Relaxed surfaces of MgCd3Y8Se16 (P-4m2)

Miller indices refer to the conventional cell with roughly a = 8.2 Å, c = 11.7 Å. A slab's termination, or an adsorbate's site, needn't be the most stable one. Unless it was free, the lattice is the bulk crystal's, which may come from another functional.

A (001) slab (6 Cd, 2 Mg, 32 Se and 16 Y atoms), relaxed in r2SCAN+rVV10 with the first 26 atoms held:
56
Lattice="8.245 0 0 0 16.49 0 0 0 26.9516" pbc="T T F"
Se 2.129 0 11.981
Se 6.116 0 11.981
Y 4.123 2.048 12.03
Y 4.123 6.197 12.03
Se 2.129 8.245 11.981
Se 6.116 8.245 11.981
Y 4.123 10.293 12.03
Y 4.123 14.442 12.03
Se 2.171 4.123 12.081
Se 6.074 4.123 12.081
Se 2.171 12.368 12.081
Se 6.074 12.368 12.081
Mg 0 0 13.476
Mg 0 8.245 13.476
Se 4.123 2.171 14.871
Y 2.048 4.123 14.921
Y 6.197 4.123 14.921
Se 4.123 6.074 14.871
Se 4.123 10.416 14.871
Y 2.048 12.368 14.921
Y 6.197 12.368 14.921
Se 4.123 14.319 14.871
Se 0 2.129 14.97
Se 0 6.116 14.97
Se 0 10.374 14.97
Se 0 14.361 14.97
Se 0 2.051 8.759
Se 0 6.194 8.759
Se 0 10.126 8.934
Se 0 14.609 8.934
Se 4.123 9.936 9.054
Cd 4.123 12.368 9.119
Se 4.123 14.799 9.054
Se 4.123 1.867 9.226
Se 4.123 6.378 9.226
Y 1.918 0.159 9.264
Y 6.327 0.159 9.264
Y 1.918 8.086 9.264
Y 6.327 8.086 9.264
Cd 0 12.368 10.334
Cd 0 4.123 10.407
Cd 4.123 8.38 16.611
Cd 4.123 16.356 16.611
Y 0 1.717 17.668
Cd 4.123 4.123 17.717
Y 0 6.528 17.668
Y 0 10.383 17.709
Se 1.944 12.368 17.724
Se 6.301 12.368 17.724
Y 0 14.352 17.709
Se 1.677 4.123 17.89
Se 6.568 4.123 17.89
Se 1.968 8.314 18.123
Se 6.277 8.314 18.123
Se 1.968 16.421 18.123
Se 6.277 16.421 18.123

A (211) slab (9 Cd, 3 Mg, 48 Se and 24 Y atoms), relaxed in r2SCAN+rVV10 with the first 36 atoms held:
84
Lattice="14.2738 0 0 -4.7485 15.7852 0 0 0 25.8538" pbc="T T F"
Se 5.878 1.785 11
Se 3.52 9.662 10.995
Se 4.633 5.71 11.127
Se 2.313 13.607 11.125
Se 13.031 1.884 11.182
Se 11.881 5.636 11.172
Se 10.641 9.779 11.165
Se 9.53 13.528 11.173
Y -0.003 4.322 11.977
Y -2.365 12.189 11.993
Se 9.626 2.919 12.837
Se 2.371 2.983 12.797
Se 1.22 6.765 12.819
Se 0.01 10.831 12.825
Se 7.261 10.793 12.848
Se -1.121 14.619 12.801
Se 5.982 14.728 12.934
Se 8.39 6.834 12.977
Cd 7.131 2.157 13.304
Cd 4.761 10.047 13.305
Y 11.874 1.434 13.746
Y 3.553 5.395 13.743
Y 9.533 9.325 13.747
Y 1.201 13.265 13.736
Y 8.315 13.283 13.735
Y 10.712 5.386 13.758
Cd 2.374 0.721 14.183
Mg 0 8.613 14.183
Se 13.031 3.923 14.511
Se 10.641 11.831 14.516
Se 11.824 7.867 14.64
Se 9.396 15.756 14.643
Se 5.878 4.04 14.681
Se 4.767 7.788 14.688
Se 3.52 11.93 14.697
Se 2.37 15.682 14.688
Se 3.564 7.848 7.635
Se 1.202 15.723 7.636
Y 7.48 1.746 8.77
Y 5.1 9.666 8.75
Se 2.595 0.827 9.061
Se 8.437 4.385 9.081
Se 0.208 8.739 9.058
Se 6.014 12.306 9.168
Se 7.533 8.612 9.292
Se 9.887 0.678 9.381
Se 1.237 4.625 9.497
Se -1.118 12.509 9.516
Y 2.375 7.159 9.967
Y 0.022 15.037 9.974
Y 3.443 3.199 10.28
Y 10.62 3.187 10.259
Y 1.086 11.089 10.306
Y 8.226 11.099 10.265
Cd -1.763 8.093 10.447
Cd 0.631 0.203 10.469
Cd 7.214 6.263 10.52
Mg 4.837 14.171 10.549
Y 7.11 6.444 15.58
Y 4.721 14.339 15.57
Se 10.639 1.092 16.342
Se 8.289 8.975 16.336
Se 2.415 5.004 16.416
Se 0.036 12.914 16.41
Cd 0.393 3.32 16.534
Se 9.61 5.224 16.508
Se 1.151 8.989 16.474
Cd -1.998 11.238 16.542
Se 7.23 13.134 16.483
Se 3.514 1.092 16.569
Mg 8.864 2.829 17.039
Y 4.773 3.536 17.145
Y 3.498 7.585 17.107
Y 10.652 7.849 17.133
Cd 6.391 10.718 17.089
Y 2.366 11.426 17.139
Y 1.148 15.495 17.129
Y 8.256 15.744 17.14
Se 5.709 6.057 17.968
Se 3.345 13.932 17.966
Se 6.873 2.071 18.305
Se 4.393 9.925 18.43
Se -0.111 1.86 18.536
Se -2.456 9.747 18.531
